Relaxed structures: I4/mcm Cr5B3(112) on R-3m Bi2Te2S(0001)

2 cells of Cr5B3(112) on 6 of Bi2Te2S(0001), with [1-10] along [10-10]; the film is strained by +2.6% and −3.5% in the plane and +0.5% along its normal. The learned potential PET-MAD placed the film on the substrate, for up to three pairs of terminations. DFT then relaxed up to 6 Å on each side of the interface, with the rest of the substrate held and the rest of the film rigid, and the same atoms of each slab alone.

The interface (48 B, 36 Bi, 80 Cr, 18 S and 36 Te atoms), relaxed in r2SCAN+rVV10:
218
Lattice="0 7.3771 0 -12.7776 0 0 0 0 56" pbc="T T F"
Te -12.772 0.003 7.5
Te -8.512 0.003 7.5
Te -4.253 0.003 7.5
Te -10.642 3.692 7.5
Te -6.383 3.692 7.5
Te -2.124 3.692 7.5
Bi -10.643 1.235 9.272
Bi -6.384 1.235 9.272
Bi -2.124 1.235 9.272
Bi -12.772 4.924 9.272
Bi -8.513 4.924 9.272
Bi -4.254 4.924 9.272
S -12.773 2.462 11.014
S -8.514 2.462 11.014
S -4.254 2.462 11.014
S -10.643 6.15 11.014
S -6.384 6.15 11.014
S -2.125 6.15 11.014
Bi -8.518 0 12.738
Bi -4.259 0 12.738
Bi 0 0 12.738
Bi -10.648 3.689 12.738
Bi -6.389 3.689 12.738
Bi -2.13 3.689 12.738
Te -10.648 1.23 14.516
Te -6.389 1.23 14.516
Te -2.13 1.23 14.516
Te -8.518 4.918 14.516
Te -4.259 4.918 14.516
Te 0 4.918 14.516
Te -8.518 2.459 17.695
Te -4.259 2.459 17.695
Te 0 2.459 17.695
Te -10.648 6.148 17.695
Te -6.389 6.148 17.695
Te -2.13 6.148 17.695
Bi -8.518 0 19.472
Bi -4.259 0 19.472
Bi 0 0 19.472
Bi -10.648 3.689 19.472
Bi -6.389 3.689 19.472
Bi -2.13 3.689 19.472
S -10.648 1.23 21.202
S -6.389 1.23 21.202
S -2.13 1.23 21.202
S -8.518 4.918 21.202
S -4.259 4.918 21.202
S 0 4.918 21.202
Bi -8.518 2.459 22.932
Bi -4.259 2.459 22.932
Bi 0 2.459 22.932
Bi -10.648 6.148 22.932
Bi -6.389 6.148 22.932
Bi -2.13 6.148 22.932
Te -8.518 0 24.709
Te -4.259 0 24.709
Te 0 0 24.709
Te -10.648 3.689 24.709
Te -6.389 3.689 24.709
Te -2.13 3.689 24.709
Te -10.648 1.23 27.889
Te -6.389 1.23 27.889
Te -2.13 1.23 27.889
Te -8.518 4.918 27.889
Te -4.259 4.918 27.889
Te 0 4.918 27.889
Bi -8.518 2.459 29.666
Bi -4.259 2.459 29.666
Bi 0 2.459 29.666
Bi -10.648 6.148 29.666
Bi -6.389 6.148 29.666
Bi -2.13 6.148 29.666
S -10.627 3.71 31.235
S -6.336 3.516 31.307
S -8.28 0.08 31.433
S -0.222 0.086 31.426
S -2.139 3.459 31.46
S -4.336 0.178 31.617
Bi -2.104 1.291 32.798
Bi -6.468 1.422 32.833
Bi -10.727 1.803 33.172
Bi -8.841 4.206 33.512
Bi -11.728 4.37 34.605
Bi -5.04 4.291 34.881
Te -7.767 6.271 35.924
Te -10.949 0.48 36.01
Te -4.545 0.646 35.959
Te -7.807 2.321 36.005
Te -1.365 2.36 35.984
Te -1.426 6.291 35.954
B -10.347 4.327 37.097
B -3.955 4.319 37.104
Cr -5.684 3.11 37.329
Cr -12.063 5.549 37.347
Cr -5.687 5.514 37.315
Cr -12.066 3.173 37.354
Cr -8.228 4.325 37.567
Cr -1.846 4.333 37.552
Cr -9.786 2.422 37.799
Cr -3.364 2.408 37.786
Cr -9.728 6.221 37.773
Cr -3.395 6.238 37.808
Cr -11.297 0.638 38.506
Cr -4.917 0.641 38.486
Cr -7.406 1.913 38.638
Cr -1.008 1.92 38.613
Cr -7.399 6.737 38.611
Cr -1.01 6.732 38.6
B -9.111 0.636 38.707
B -2.72 0.637 38.705
Cr -4.155 4.321 39.239
Cr -10.536 4.334 39.275
B -11.775 2.515 39.432
B -5.392 2.508 39.43
B -8.614 3.443 39.413
B -2.222 3.444 39.405
B -8.609 5.21 39.412
B -2.221 5.207 39.407
B -11.782 6.145 39.435
B -5.383 6.141 39.414
Cr -6.603 4.327 39.567
Cr -0.221 4.327 39.566
B -8.047 0.63 40.165
B -1.652 0.635 40.153
Cr -9.781 1.905 40.303
Cr -3.389 1.909 40.288
Cr -9.785 6.742 40.303
Cr -3.387 6.741 40.294
Cr -12.236 0.639 40.563
Cr -5.838 0.633 40.561
Cr -7.401 2.483 40.945
Cr -1.015 2.486 40.946
Cr -7.399 6.163 40.941
Cr -1.01 6.165 40.944
Cr -8.935 4.325 41.342
Cr -2.553 4.325 41.337
Cr -11.429 3.071 41.572
Cr -5.036 3.071 41.568
Cr -11.425 5.577 41.571
Cr -5.034 5.579 41.566
B -6.772 4.324 41.745
B -0.386 4.324 41.746
Cr -8.189 0.635 42.323
Cr -1.804 0.636 42.316
B -12.601 1.516 42.465
B -6.212 1.516 42.465
B -9.407 2.478 42.464
B -3.018 2.478 42.464
B -9.406 6.171 42.463
B -3.017 6.171 42.463
B -12.601 7.134 42.465
B -6.213 7.134 42.465
Cr -10.627 0.636 42.616
Cr -4.238 0.636 42.616
B -12.042 4.324 43.179
B -5.654 4.324 43.179
Cr -7.388 3.064 43.361
Cr -1 3.064 43.361
Cr -7.389 5.584 43.361
Cr -1 5.584 43.361
Cr -9.871 4.326 43.57
Cr -3.482 4.326 43.57
Cr -11.401 2.488 43.956
Cr -5.012 2.488 43.956
Cr -11.401 6.162 43.955
Cr -5.012 6.162 43.955
Cr -6.585 0.637 44.372
Cr -0.196 0.637 44.372
Cr -9.034 1.919 44.621
Cr -2.645 1.919 44.621
Cr -9.033 6.731 44.621
Cr -2.645 6.731 44.621
B -10.761 0.636 44.737
B -4.372 0.636 44.737
Cr -12.229 4.325 45.337
Cr -5.84 4.325 45.337
B -7.047 2.492 45.492
B -0.658 2.492 45.492
B -10.228 3.448 45.518
B -3.839 3.448 45.518
B -10.228 5.201 45.519
B -3.839 5.201 45.519
B -7.051 6.157 45.495
B -0.663 6.157 45.495
Cr -8.249 4.324 45.623
Cr -1.86 4.324 45.623
B -9.662 0.636 46.178
B -3.273 0.636 46.178
Cr -11.458 1.876 46.273
Cr -5.069 1.876 46.273
Cr -11.457 6.772 46.272
Cr -5.069 6.772 46.272
Cr -7.506 0.639 46.528
Cr -1.117 0.639 46.528
Cr -9.112 2.507 47.182
Cr -2.723 2.507 47.182
Cr -9.111 6.145 47.184
Cr -2.722 6.145 47.184
Cr -10.704 4.326 47.423
Cr -4.315 4.326 47.423
Cr -6.706 3.045 47.629
Cr -0.317 3.045 47.629
Cr -6.706 5.606 47.629
Cr -0.317 5.606 47.629
B -8.376 4.325 47.781
B -1.987 4.325 47.781
Cr -9.842 0.638 48.249
Cr -3.454 0.638 48.249
B -11.086 2.394 48.276
B -4.697 2.394 48.276
B -11.085 6.262 48.274
B -4.696 6.262 48.274
Cr -12.3 0.638 48.409
Cr -5.911 0.638 48.409
B -7.833 1.472 48.519
B -1.445 1.472 48.519
B -7.834 7.183 48.518
B -1.445 7.183 48.518

The strained slab of I4/mcm Cr5B3(112) alone (48 B and 80 Cr atoms), relaxed in r2SCAN+rVV10:
128
Lattice="0 7.3771 0 -12.7776 0 0 0 0 25.6" pbc="T T F"
B -10.374 4.323 7.045
B -3.985 4.323 7.045
Cr -12.203 3.204 7.454
Cr -5.814 3.204 7.454
Cr -12.202 5.443 7.455
Cr -5.814 5.443 7.455
Cr -8.2 4.323 7.557
Cr -1.811 4.323 7.557
Cr -9.891 2.488 7.935
Cr -3.502 2.488 7.935
Cr -9.892 6.159 7.936
Cr -3.503 6.159 7.936
Cr -11.326 0.635 8.37
Cr -4.937 0.635 8.37
B -9.106 0.635 8.506
B -2.718 0.635 8.506
Cr -7.398 1.921 8.586
Cr -1.01 1.921 8.586
Cr -7.398 6.726 8.586
Cr -1.01 6.726 8.586
Cr -10.573 4.323 9.279
Cr -4.185 4.323 9.279
B -11.793 2.488 9.437
B -5.404 2.488 9.437
B -8.617 3.443 9.396
B -2.228 3.443 9.396
B -8.617 5.203 9.396
B -2.228 5.203 9.396
B -11.792 6.159 9.437
B -5.404 6.159 9.437
Cr -6.633 4.323 9.605
Cr -0.244 4.323 9.605
B -8.057 0.635 10.115
B -1.668 0.635 10.115
Cr -9.784 1.878 10.288
Cr -3.395 1.878 10.288
Cr -9.784 6.768 10.288
Cr -3.395 6.768 10.288
Cr -12.253 0.635 10.538
Cr -5.864 0.635 10.538
Cr -7.452 2.481 10.954
Cr -1.064 2.481 10.954
Cr -7.452 6.166 10.954
Cr -1.064 6.166 10.954
Cr -8.972 4.323 11.332
Cr -2.584 4.323 11.332
Cr -11.438 3.064 11.557
Cr -5.049 3.064 11.557
Cr -11.438 5.582 11.557
Cr -5.05 5.582 11.557
B -6.789 4.323 11.745
B -0.4 4.323 11.745
Cr -8.203 0.635 12.316
Cr -1.815 0.635 12.316
B -12.618 1.515 12.455
B -6.229 1.515 12.455
B -9.424 2.477 12.454
B -3.035 2.477 12.454
B -9.423 6.17 12.453
B -3.034 6.17 12.453
B -12.618 7.132 12.455
B -6.23 7.132 12.455
Cr -10.644 0.635 12.606
Cr -4.255 0.635 12.606
B -12.059 4.323 13.17
B -5.671 4.323 13.17
Cr -7.405 3.063 13.351
Cr -1.017 3.063 13.351
Cr -7.406 5.583 13.352
Cr -1.017 5.583 13.352
Cr -9.888 4.324 13.56
Cr -3.499 4.324 13.56
Cr -11.418 2.487 13.946
Cr -5.029 2.487 13.946
Cr -11.418 6.161 13.945
Cr -5.029 6.161 13.945
Cr -6.602 0.635 14.362
Cr -0.213 0.635 14.362
Cr -9.051 1.918 14.611
Cr -2.662 1.918 14.611
Cr -9.05 6.73 14.611
Cr -2.662 6.73 14.611
B -10.777 0.635 14.727
B -4.389 0.635 14.727
Cr -12.245 4.324 15.327
Cr -5.857 4.324 15.327
B -7.064 2.491 15.482
B -0.675 2.491 15.482
B -10.245 3.447 15.509
B -3.856 3.447 15.509
B -10.245 5.199 15.509
B -3.856 5.199 15.509
B -7.069 6.156 15.485
B -0.68 6.156 15.485
Cr -8.266 4.323 15.613
Cr -1.877 4.323 15.613
B -9.679 0.635 16.168
B -3.29 0.635 16.168
Cr -11.475 1.874 16.264
Cr -5.086 1.874 16.264
Cr -11.474 6.771 16.262
Cr -5.086 6.771 16.262
Cr -7.523 0.637 16.518
Cr -1.134 0.637 16.518
Cr -9.129 2.505 17.172
Cr -2.74 2.505 17.172
Cr -9.128 6.143 17.174
Cr -2.739 6.143 17.174
Cr -10.721 4.325 17.413
Cr -4.332 4.325 17.413
Cr -6.723 3.043 17.619
Cr -0.334 3.043 17.619
Cr -6.723 5.605 17.619
Cr -0.334 5.605 17.619
B -8.393 4.324 17.771
B -2.004 4.324 17.771
Cr -9.859 0.637 18.239
Cr -3.471 0.637 18.239
B -11.103 2.393 18.266
B -4.714 2.393 18.266
B -11.102 6.261 18.264
B -4.713 6.261 18.264
Cr -12.317 0.637 18.399
Cr -5.928 0.637 18.399
B -7.85 1.471 18.51
B -1.462 1.471 18.51
B -7.851 7.181 18.508
B -1.462 7.181 18.508

The interface (48 B, 36 Bi, 80 Cr, 18 S and 36 Te atoms), relaxed in r2SCAN+rVV10:
218
Lattice="0 7.3771 0 -12.7776 0 0 0 0 56" pbc="T T F"
Te -12.772 0.003 7.546
Te -8.512 0.003 7.546
Te -4.253 0.003 7.546
Te -10.642 3.692 7.546
Te -6.383 3.692 7.546
Te -2.124 3.692 7.546
Bi -10.643 1.235 9.318
Bi -6.384 1.235 9.318
Bi -2.124 1.235 9.318
Bi -12.772 4.924 9.318
Bi -8.513 4.924 9.318
Bi -4.254 4.924 9.318
S -12.773 2.462 11.061
S -8.514 2.462 11.061
S -4.254 2.462 11.061
S -10.643 6.15 11.061
S -6.384 6.15 11.061
S -2.125 6.15 11.061
Bi -8.518 0 12.785
Bi -4.259 0 12.785
Bi 0 0 12.785
Bi -10.648 3.689 12.785
Bi -6.389 3.689 12.785
Bi -2.13 3.689 12.785
Te -10.648 1.23 14.562
Te -6.389 1.23 14.562
Te -2.13 1.23 14.562
Te -8.518 4.918 14.562
Te -4.259 4.918 14.562
Te 0 4.918 14.562
Te -8.518 2.459 17.741
Te -4.259 2.459 17.741
Te 0 2.459 17.741
Te -10.648 6.148 17.741
Te -6.389 6.148 17.741
Te -2.13 6.148 17.741
Bi -8.518 0 19.518
Bi -4.259 0 19.518
Bi 0 0 19.518
Bi -10.648 3.689 19.518
Bi -6.389 3.689 19.518
Bi -2.13 3.689 19.518
S -10.648 1.23 21.248
S -6.389 1.23 21.248
S -2.13 1.23 21.248
S -8.518 4.918 21.248
S -4.259 4.918 21.248
S 0 4.918 21.248
Bi -8.518 2.459 22.979
Bi -4.259 2.459 22.979
Bi 0 2.459 22.979
Bi -10.648 6.148 22.979
Bi -6.389 6.148 22.979
Bi -2.13 6.148 22.979
Te -8.518 0 24.756
Te -4.259 0 24.756
Te 0 0 24.756
Te -10.648 3.689 24.756
Te -6.389 3.689 24.756
Te -2.13 3.689 24.756
Te -10.648 1.23 27.935
Te -6.389 1.23 27.935
Te -2.13 1.23 27.935
Te -8.518 4.918 27.935
Te -4.259 4.918 27.935
Te 0 4.918 27.935
Bi -8.518 2.459 29.712
Bi -4.259 2.459 29.712
Bi 0 2.459 29.712
Bi -10.648 6.148 29.712
Bi -6.389 6.148 29.712
Bi -2.13 6.148 29.712
S -10.597 3.73 31.33
S -2.393 3.766 31.334
S -12.684 0.062 31.401
S -8.402 0.081 31.452
S -6.355 3.361 31.582
S -4.259 7.28 31.677
Bi -10.644 0.907 32.889
Bi -6.388 1.142 32.941
Bi -3.975 4.972 33.069
Bi -10.077 5.375 33.814
Bi -1.144 4.826 34.178
Bi -2.029 1.951 34.751
Te -8.473 2.354 35.039
Te -7.454 6.079 35.16
Te -11.564 2.395 35.615
Te -4.904 2.522 35.608
Te -11.785 6.126 36.257
Te -3.671 6.277 36.293
Cr -8.053 0.509 37.045
Cr -1.683 4.373 37.028
Cr -1.653 0.525 37.117
Cr -8.043 4.307 37.054
Cr -2.929 2.449 37.48
Cr -9.36 2.415 37.56
Cr -11.958 1.046 37.726
B -0.83 2.444 37.74
Cr -11.962 3.794 37.713
Cr -5.523 1.086 37.751
B -7.23 2.402 37.771
Cr -5.536 3.722 37.812
B -6.699 5.246 38.448
B -6.703 6.957 38.443
B -9.879 0.522 38.538
B -9.885 4.306 38.537
B -3.498 0.596 38.612
B -3.505 4.253 38.601
B -0.372 5.242 38.558
Cr -8.639 6.096 38.555
Cr -2.304 6.098 38.575
B -0.36 6.96 38.572
Cr -11.122 6.107 38.82
Cr -4.736 6.116 38.762
B -12.535 2.425 39.222
B -6.155 2.402 39.256
Cr -7.885 1.148 39.426
Cr -1.493 1.175 39.432
Cr -7.892 3.667 39.43
Cr -1.501 3.664 39.453
Cr -10.371 2.415 39.657
Cr -3.959 2.415 39.695
Cr -11.934 0.569 40.105
Cr -5.54 0.56 40.084
Cr -11.934 4.264 40.098
Cr -5.55 4.261 40.09
Cr -7.075 6.102 40.452
Cr -0.686 6.103 40.51
Cr -9.542 4.838 40.714
Cr -3.164 4.835 40.729
Cr -9.543 7.366 40.712
Cr -3.16 7.373 40.728
B -11.283 6.103 40.918
B -4.897 6.101 40.898
Cr -12.705 2.418 41.444
Cr -6.313 2.412 41.446
B -7.531 0.567 41.589
B -1.143 0.578 41.599
B -10.724 1.537 41.602
B -4.34 1.536 41.605
B -10.725 3.292 41.602
B -4.341 3.29 41.607
B -7.532 4.259 41.59
B -1.145 4.254 41.601
Cr -8.742 2.413 41.727
Cr -2.348 2.414 41.74
B -10.173 6.103 42.32
B -3.784 6.103 42.32
Cr -11.908 4.842 42.501
Cr -5.519 4.842 42.501
Cr -11.908 7.362 42.502
Cr -5.519 7.362 42.502
Cr -8.001 6.104 42.71
Cr -1.612 6.104 42.71
Cr -9.53 0.57 43.121
Cr -3.141 0.57 43.121
Cr -9.528 4.259 43.12
Cr -3.139 4.259 43.12
Cr -11.057 2.414 43.532
Cr -4.668 2.414 43.532
Cr -7.151 1.155 43.74
Cr -0.762 1.155 43.74
Cr -7.15 3.676 43.741
Cr -0.761 3.676 43.741
B -8.895 2.414 43.909
B -2.506 2.414 43.909
Cr -10.333 6.103 44.486
Cr -3.944 6.103 44.486
B -8.344 5.223 44.627
B -1.955 5.223 44.627
B -8.343 6.983 44.627
B -1.954 6.983 44.627
B -11.552 0.564 44.669
B -5.163 0.564 44.669
B -11.549 4.264 44.669
B -5.16 4.264 44.669
Cr -12.759 6.103 44.779
Cr -6.37 6.103 44.779
B -7.794 2.414 45.325
B -1.405 2.414 45.325
Cr -9.536 1.153 45.491
Cr -3.147 1.153 45.491
Cr -9.535 3.675 45.492
Cr -3.147 3.675 45.492
Cr -12.028 2.416 45.732
Cr -5.639 2.416 45.732
Cr -7.173 0.575 46.175
Cr -0.784 0.575 46.175
Cr -7.172 4.254 46.172
Cr -0.783 4.254 46.172
Cr -8.796 6.104 46.543
Cr -2.407 6.104 46.543
Cr -11.173 0.051 46.91
Cr -4.784 0.051 46.91
Cr -11.173 4.779 46.914
Cr -4.784 4.779 46.914
B -6.483 6.103 46.898
B -0.094 6.103 46.898
Cr -7.941 2.414 47.436
Cr -1.553 2.414 47.436
Cr -10.421 2.416 47.509
Cr -4.032 2.416 47.509
B -9.115 0.628 47.593
B -2.726 0.628 47.593
B -9.112 4.202 47.594
B -2.723 4.202 47.594
B -12.388 1.571 47.736
B -6 1.571 47.736
B -12.39 3.257 47.737
B -6.001 3.257 47.737
Cr -7.249 4.918 48.395
Cr -0.861 4.918 48.395
B -11.9 6.105 48.369
Cr -9.69 6.105 48.447
B -5.511 6.105 48.369
Cr -3.301 6.105 48.447
Cr -7.253 7.289 48.392
Cr -0.864 7.289 48.392

The strained slab of I4/mcm Cr5B3(112) alone (48 B and 80 Cr atoms), relaxed in r2SCAN+rVV10:
128
Lattice="0 7.3771 0 -12.7776 0 0 0 0 25.6" pbc="T T F"
Cr -8.166 0.428 7.148
Cr -1.778 0.428 7.148
Cr -8.166 4.279 7.148
Cr -1.778 4.279 7.148
Cr -9.427 2.354 7.64
B -7.242 2.354 7.567
Cr -3.038 2.354 7.64
B -0.853 2.354 7.567
Cr -11.911 1.087 7.795
Cr -5.522 1.087 7.795
Cr -11.91 3.62 7.796
Cr -5.522 3.62 7.796
B -6.697 5.197 8.347
B -0.308 5.197 8.347
B -6.697 6.888 8.348
B -0.309 6.888 8.348
B -9.952 0.429 8.47
B -3.563 0.429 8.47
B -9.952 4.278 8.471
B -3.563 4.278 8.471
Cr -8.686 6.043 8.507
Cr -2.297 6.043 8.507
Cr -11.148 6.042 8.734
Cr -4.759 6.042 8.734
B -12.608 2.354 9.231
B -6.219 2.354 9.231
Cr -7.922 1.084 9.361
Cr -1.534 1.084 9.361
Cr -7.922 3.624 9.361
Cr -1.534 3.624 9.361
Cr -10.336 2.354 9.642
Cr -3.947 2.354 9.642
Cr -11.964 0.512 10.02
Cr -5.575 0.512 10.02
Cr -11.964 4.195 10.02
Cr -5.575 4.195 10.02
Cr -7.085 6.042 10.396
Cr -0.696 6.042 10.396
Cr -9.564 4.779 10.681
Cr -3.175 4.779 10.681
Cr -9.564 7.306 10.681
Cr -3.175 7.306 10.681
B -11.309 6.042 10.835
B -4.921 6.042 10.835
Cr -12.731 2.354 11.404
Cr -6.343 2.354 11.404
B -7.556 0.503 11.531
B -1.167 0.503 11.531
B -10.754 1.475 11.55
B -4.365 1.475 11.55
B -10.754 3.232 11.55
B -4.365 3.232 11.55
B -7.557 4.205 11.531
B -1.168 4.205 11.531
Cr -8.761 2.354 11.693
Cr -2.372 2.354 11.693
B -10.197 6.042 12.263
B -3.808 6.042 12.263
Cr -11.931 4.782 12.444
Cr -5.543 4.782 12.444
Cr -11.932 7.302 12.444
Cr -5.543 7.302 12.444
Cr -8.025 6.043 12.653
Cr -1.636 6.043 12.653
Cr -9.553 0.509 13.064
Cr -3.165 0.509 13.064
Cr -9.552 4.198 13.063
Cr -3.163 4.198 13.063
Cr -11.081 2.354 13.475
Cr -4.692 2.354 13.475
Cr -7.175 1.094 13.683
Cr -0.786 1.094 13.683
Cr -7.174 3.615 13.684
Cr -0.785 3.615 13.684
B -8.919 2.354 13.851
B -2.53 2.354 13.851
Cr -10.357 6.043 14.429
Cr -3.968 6.043 14.429
B -11.576 0.504 14.612
B -5.187 0.504 14.612
B -11.573 4.204 14.612
B -5.184 4.204 14.612
B -8.367 5.162 14.57
B -1.979 5.162 14.57
B -8.366 6.923 14.57
B -1.978 6.923 14.57
Cr -6.394 6.042 14.722
Cr -0.005 6.042 14.722
B -7.817 2.354 15.268
B -1.429 2.354 15.268
Cr -9.56 1.092 15.434
Cr -3.171 1.092 15.434
Cr -9.559 3.614 15.435
Cr -3.17 3.614 15.435
Cr -12.052 2.355 15.675
Cr -5.663 2.355 15.675
Cr -7.197 0.515 16.118
Cr -0.808 0.515 16.118
Cr -7.196 4.194 16.115
Cr -0.807 4.194 16.115
Cr -8.82 6.044 16.486
Cr -2.431 6.044 16.486
B -6.507 6.042 16.841
B -0.118 6.042 16.841
Cr -11.197 4.718 16.857
Cr -4.808 4.718 16.857
Cr -11.197 7.368 16.853
Cr -4.808 7.368 16.853
Cr -7.965 2.354 17.379
Cr -1.577 2.354 17.379
B -9.138 0.568 17.536
B -2.75 0.568 17.536
Cr -10.444 2.356 17.452
Cr -4.056 2.356 17.452
B -9.136 4.142 17.537
B -2.747 4.142 17.537
B -12.412 1.511 17.679
B -6.024 1.511 17.679
B -12.414 3.196 17.68
B -6.025 3.196 17.68
Cr -7.273 4.858 18.338
Cr -0.884 4.858 18.338
B -11.924 6.045 18.312
B -5.535 6.045 18.312
Cr -7.277 7.228 18.335
Cr -0.888 7.228 18.335
Cr -9.714 6.045 18.39
Cr -3.325 6.045 18.39

The interface (48 B, 36 Bi, 80 Cr, 18 S and 36 Te atoms), relaxed in r2SCAN+rVV10:
218
Lattice="0 7.3771 0 -12.7776 0 0 0 0 56" pbc="T T F"
Te -12.772 0.003 7.453
Te -8.512 0.003 7.453
Te -4.253 0.003 7.453
Te -10.642 3.692 7.453
Te -6.383 3.692 7.453
Te -2.124 3.692 7.453
Bi -10.643 1.235 9.225
Bi -6.384 1.235 9.225
Bi -2.124 1.235 9.225
Bi -12.772 4.924 9.225
Bi -8.513 4.924 9.225
Bi -4.254 4.924 9.225
S -12.773 2.462 10.967
S -8.514 2.462 10.967
S -4.254 2.462 10.967
S -10.643 6.15 10.967
S -6.384 6.15 10.967
S -2.125 6.15 10.967
Bi -8.518 0 12.691
Bi -4.259 0 12.691
Bi 0 0 12.691
Bi -10.648 3.689 12.691
Bi -6.389 3.689 12.691
Bi -2.13 3.689 12.691
Te -10.648 1.23 14.468
Te -6.389 1.23 14.468
Te -2.13 1.23 14.468
Te -8.518 4.918 14.468
Te -4.259 4.918 14.468
Te 0 4.918 14.468
Te -8.518 2.459 17.648
Te -4.259 2.459 17.648
Te 0 2.459 17.648
Te -10.648 6.148 17.648
Te -6.389 6.148 17.648
Te -2.13 6.148 17.648
Bi -8.518 0 19.425
Bi -4.259 0 19.425
Bi 0 0 19.425
Bi -10.648 3.689 19.425
Bi -6.389 3.689 19.425
Bi -2.13 3.689 19.425
S -10.648 1.23 21.155
S -6.389 1.23 21.155
S -2.13 1.23 21.155
S -8.518 4.918 21.155
S -4.259 4.918 21.155
S 0 4.918 21.155
Bi -8.518 2.459 22.885
Bi -4.259 2.459 22.885
Bi 0 2.459 22.885
Bi -10.648 6.148 22.885
Bi -6.389 6.148 22.885
Bi -2.13 6.148 22.885
Te -8.518 0 24.662
Te -4.259 0 24.662
Te 0 0 24.662
Te -10.648 3.689 24.662
Te -6.389 3.689 24.662
Te -2.13 3.689 24.662
Te -10.648 1.23 27.841
Te -6.389 1.23 27.841
Te -2.13 1.23 27.841
Te -8.518 4.918 27.841
Te -4.259 4.918 27.841
Te 0 4.918 27.841
Bi -8.518 2.459 29.619
Bi -4.259 2.459 29.619
Bi 0 2.459 29.619
Bi -10.648 6.148 29.619
Bi -6.389 6.148 29.619
Bi -2.13 6.148 29.619
S -8.594 0.13 31.335
S -10.853 3.721 31.297
S -6.2 3.669 31.282
S -4.391 0.082 31.431
S -2.048 3.732 31.368
S 0.001 7.1 31.462
Bi -8.569 4.515 32.913
Bi -6.317 1.145 32.965
Bi -4.202 4.763 33.008
Bi -12.68 4.953 33.11
Bi -10.194 1.536 33.21
Bi -1.783 1.402 33.381
Te -6.559 5.951 34.572
Te -10.268 6.175 34.678
Te -4.156 2.405 34.804
Te -2.169 6.205 34.911
Te -12.539 2.353 35.427
Te -7.626 2.361 36.036
B -11.752 5.214 37.14
B -11.75 6.901 37.135
B -5.272 5.218 37.154
Cr -7.19 6.055 37.208
B -5.274 6.91 37.151
B -8.456 0.424 37.347
Cr -9.75 6.057 37.341
Cr -0.88 6.062 37.252
B -2.056 0.486 37.435
B -8.456 4.318 37.352
B -2.069 4.265 37.425
Cr -3.304 6.066 37.416
B -11.116 2.368 37.895
B -4.704 2.372 37.908
Cr -0.067 3.63 37.948
Cr -0.055 1.109 37.961
Cr -6.386 1.102 38.06
Cr -6.383 3.643 38.059
Cr -8.932 2.37 38.286
Cr -2.494 2.374 38.295
Cr -10.44 0.53 38.486
Cr -4.014 0.541 38.493
Cr -10.438 4.204 38.479
Cr -4.018 4.204 38.496
Cr -12.025 6.055 39.114
Cr -5.643 6.061 39.122
Cr -8.113 4.813 39.356
Cr -1.695 4.817 39.389
Cr -8.114 7.303 39.352
Cr -1.695 7.298 39.391
B -9.875 6.056 39.479
B -3.481 6.06 39.504
Cr -11.287 2.37 40.037
Cr -4.897 2.369 40.069
B -12.483 0.543 40.157
B -6.119 0.541 40.188
B -9.316 1.49 40.168
B -2.918 1.496 40.171
B -9.317 3.25 40.168
B -2.919 3.245 40.172
B -12.486 4.196 40.16
B -6.115 4.199 40.184
Cr -7.337 2.37 40.331
Cr -0.924 2.37 40.33
B -8.763 6.058 40.916
B -2.372 6.058 40.934
Cr -10.498 4.779 41.03
Cr -4.107 4.779 41.044
Cr -10.496 7.338 41.031
Cr -4.107 7.339 41.043
Cr -6.561 6.058 41.309
Cr -0.166 6.058 41.307
Cr -8.1 0.528 41.702
Cr -1.722 0.532 41.721
Cr -8.102 4.212 41.704
Cr -1.72 4.207 41.719
Cr -9.643 2.37 42.11
Cr -3.254 2.37 42.11
Cr -12.125 1.11 42.318
Cr -5.737 1.11 42.318
Cr -12.124 3.631 42.319
Cr -5.736 3.631 42.319
B -7.471 2.37 42.5
B -1.082 2.37 42.5
Cr -8.886 6.058 43.062
Cr -2.498 6.058 43.062
B -10.107 0.524 43.215
B -3.718 0.524 43.215
B -10.106 4.216 43.215
B -3.717 4.216 43.215
B -6.912 5.179 43.216
B -0.523 5.179 43.216
B -6.912 6.938 43.217
B -0.523 6.938 43.217
Cr -11.326 6.058 43.368
Cr -4.938 6.058 43.368
B -12.758 2.37 43.91
B -6.369 2.37 43.91
Cr -8.108 1.107 44.102
Cr -1.72 1.107 44.102
Cr -8.108 3.631 44.102
Cr -1.719 3.631 44.102
Cr -10.589 2.371 44.307
Cr -4.201 2.371 44.307
Cr -12.117 0.523 44.719
Cr -5.728 0.523 44.719
Cr -12.116 4.219 44.718
Cr -5.727 4.219 44.718
Cr -7.3 6.059 45.141
Cr -0.911 6.059 45.141
Cr -9.75 4.817 45.366
Cr -3.361 4.817 45.366
Cr -9.751 7.303 45.366
Cr -3.362 7.303 45.366
B -11.485 6.059 45.538
B -5.096 6.059 45.538
Cr -6.529 2.372 46.029
Cr -0.14 2.372 46.029
B -7.749 0.532 46.214
B -1.36 0.532 46.214
B -10.939 1.492 46.225
B -4.55 1.492 46.225
B -10.938 3.25 46.224
B -4.549 3.25 46.224
B -7.752 4.209 46.218
B -1.363 4.209 46.218
Cr -8.988 2.37 46.375
Cr -2.599 2.37 46.375
Cr -12.139 4.763 47.072
Cr -5.75 4.763 47.072
B -10.428 6.059 47.084
B -4.039 6.059 47.084
Cr -12.137 7.355 47.074
Cr -5.748 7.355 47.074
Cr -8.193 6.062 47.293
Cr -1.804 6.062 47.293
Cr -9.636 0.536 47.707
Cr -3.248 0.536 47.707
Cr -9.636 4.206 47.705
Cr -3.248 4.206 47.705
Cr -11.33 2.375 48.064
Cr -4.942 2.375 48.064
Cr -7.354 1.274 48.198
Cr -0.965 1.274 48.198
Cr -7.355 3.471 48.2
Cr -0.966 3.471 48.2
B -9.182 2.372 48.576
B -2.793 2.372 48.576
